Relaxed structures: Sn(100) on LiNbO3(11−20) (lithium niobate structure)

The metal film is strained to fit the substrate, and the learned potential PET-MAD placed it. DFT then relaxed the substrate's upper half and the film's two nearest planes, with the rest of the film rigid.

The substrate's slab alone (24 Li, 24 Nb and 72 O atoms), relaxed in r2SCAN+rVV10:
120
Lattice="-8.0101 -5.4546 0 6.4648 -10.9092 0 0 0 31.745" pbc="T T F"
O 1.832 -9.493 5.5
O -5.148 -4.038 5.5
O 2.347 -4.038 5.5
O -2.666 -11.269 5.59
O 4.829 -11.269 5.59
O -2.151 -5.815 5.59
O -0.867 -13.281 5.725
O -0.352 -7.826 5.725
O 0.164 -2.372 5.725
Li -1.407 -15.897 6.167
Li -4.532 -10.804 6.216
Li 2.962 -10.804 6.216
Li -0.892 -10.443 6.167
Li -4.017 -5.349 6.216
Li -0.377 -4.988 6.167
Nb 0.933 -13.493 6.416
Nb -6.047 -8.039 6.416
Nb 1.448 -8.038 6.416
O 2.875 -12.904 6.51
Nb -2.633 -12.815 6.497
O -4.104 -7.449 6.51
Nb -2.118 -7.36 6.497
O 3.391 -7.449 6.51
Nb -1.603 -1.905 6.497
O 0.64 -11.411 7.259
O -6.34 -5.956 7.259
O 1.155 -5.956 7.259
O -2.426 -14.783 7.388
O -1.911 -9.328 7.388
O -1.396 -3.874 7.388
O 0.531 -14.131 8.112
O -2.132 -12.114 8.132
O 1.046 -8.677 8.112
O -1.617 -6.659 8.132
O 1.561 -3.222 8.112
O -1.102 -1.205 8.132
O -4.396 -10.332 8.302
O 3.099 -10.332 8.302
O -3.88 -4.878 8.302
Nb 1.086 -10.655 8.887
Nb -2.607 -10.237 8.903
Nb 4.888 -10.237 8.903
Nb -5.894 -5.2 8.887
Nb 1.601 -5.2 8.887
Nb -2.092 -4.782 8.903
Li -1.196 -13.591 9.07
Li -0.681 -8.136 9.07
Li -0.166 -2.681 9.07
Li 2.353 -13.7 9.195
Li -4.627 -8.245 9.195
Li 2.868 -8.245 9.195
O -1.138 -15.763 9.646
O -0.623 -10.308 9.646
O -0.107 -4.854 9.646
O -2.762 -8.636 9.889
O 4.733 -8.636 9.889
O -2.247 -3.182 9.889
O 1.632 -12.07 9.973
O -5.348 -6.616 9.973
O 2.147 -6.616 9.973
O -3.058 -11.361 10.607
O 4.437 -11.361 10.607
O -5.629 -9.364 10.588
O 1.866 -9.364 10.588
O -2.543 -5.906 10.607
O -5.114 -3.909 10.588
O -0.854 -13.017 10.934
O -0.338 -7.563 10.934
O 0.177 -2.108 10.934
Li 2.599 -10.984 11.333
Li -4.381 -5.53 11.333
Li 3.114 -5.53 11.333
Li -0.902 -10.852 11.469
Li -7.882 -5.397 11.469
Li -0.387 -5.397 11.469
Nb -2.855 -12.951 11.612
Nb -2.34 -7.496 11.612
Nb -1.825 -2.042 11.612
Nb 0.855 -13.387 11.676
Nb -6.125 -7.933 11.676
Nb 1.37 -7.933 11.676
O 2.851 -13.062 12.232
O -4.129 -7.608 12.232
O 3.366 -7.608 12.232
O -2.385 -14.83 12.389
O 0.818 -11.396 12.44
O -1.87 -9.375 12.389
O -6.162 -5.942 12.44
O 1.333 -5.942 12.44
O -1.355 -3.921 12.389
O -2.186 -12.028 13.12
O -1.671 -6.573 13.12
O -1.156 -1.119 13.12
O 0.385 -14.126 13.311
O 0.9 -8.671 13.311
O 1.415 -3.216 13.311
O -4.343 -10.14 14.044
Nb -2.364 -10.063 14.03
O 3.152 -10.14 14.044
Nb 5.131 -10.063 14.03
O -3.828 -4.686 14.044
Nb -1.849 -4.609 14.03
Nb 1.203 -10.746 14.135
Nb -5.777 -5.292 14.135
Nb 1.718 -5.292 14.135
Li -4.236 -8.049 14.345
Li 3.259 -8.049 14.345
Li -3.721 -2.595 14.345
Li -1.145 -13.08 14.377
Li -0.63 -7.625 14.377
Li -0.114 -2.171 14.377
O -1.133 -16.066 14.804
O -0.618 -10.611 14.804
O -0.103 -5.156 14.804
O -2.87 -13.972 14.941
O -2.354 -8.517 14.941
O -1.839 -3.063 14.941
O 1.623 -12.188 15.057
O -5.357 -6.733 15.057
O 2.138 -6.733 15.057

The strained film alone (48 Sn atoms), relaxed in r2SCAN+rVV10:
48
Lattice="-8.0101 -5.4546 0 6.4648 -10.9092 0 0 0 31.745" pbc="T T F"
Sn -0.535 -14.108 17.672
Sn 2.135 -12.29 17.672
Sn -2.252 -11.43 17.675
Sn 4.805 -10.472 17.672
Sn 0.418 -9.612 17.675
Sn -3.767 -8.653 17.672
Sn 3.088 -7.794 17.675
Sn -1.097 -6.835 17.672
Sn -5.485 -5.975 17.675
Sn 1.573 -5.017 17.672
Sn -2.815 -4.157 17.675
Sn -0.145 -2.339 17.675
Sn -1.863 -14.998 20.312
Sn 0.807 -13.18 20.312
Sn -3.572 -12.347 20.313
Sn 3.477 -11.362 20.312
Sn -0.902 -10.529 20.313
Sn -5.096 -9.543 20.312
Sn 1.768 -8.711 20.313
Sn -2.426 -7.725 20.312
Sn -6.805 -6.893 20.313
Sn 0.244 -5.907 20.312
Sn -4.135 -5.074 20.313
Sn -1.465 -3.256 20.313
Sn -0.907 -14.355 23.161
Sn 1.763 -12.537 23.161
Sn -1.855 -11.173 23.161
Sn 4.433 -10.718 23.161
Sn 0.815 -9.355 23.161
Sn -4.139 -8.9 23.161
Sn 3.485 -7.536 23.161
Sn -1.469 -7.082 23.161
Sn -5.088 -5.718 23.161
Sn 1.201 -5.264 23.161
Sn -2.418 -3.9 23.161
Sn 0.252 -2.082 23.161
Sn -1.574 -14.809 26.095
Sn 1.096 -12.991 26.095
Sn 3.766 -11.173 26.095
Sn -1.188 -10.718 26.095
Sn -4.806 -9.355 26.095
Sn 1.482 -8.9 26.095
Sn -2.136 -7.537 26.095
Sn 4.152 -7.082 26.095
Sn 0.534 -5.718 26.095
Sn -4.42 -5.264 26.095
Sn -1.75 -3.446 26.095
Sn 0.92 -1.627 26.095
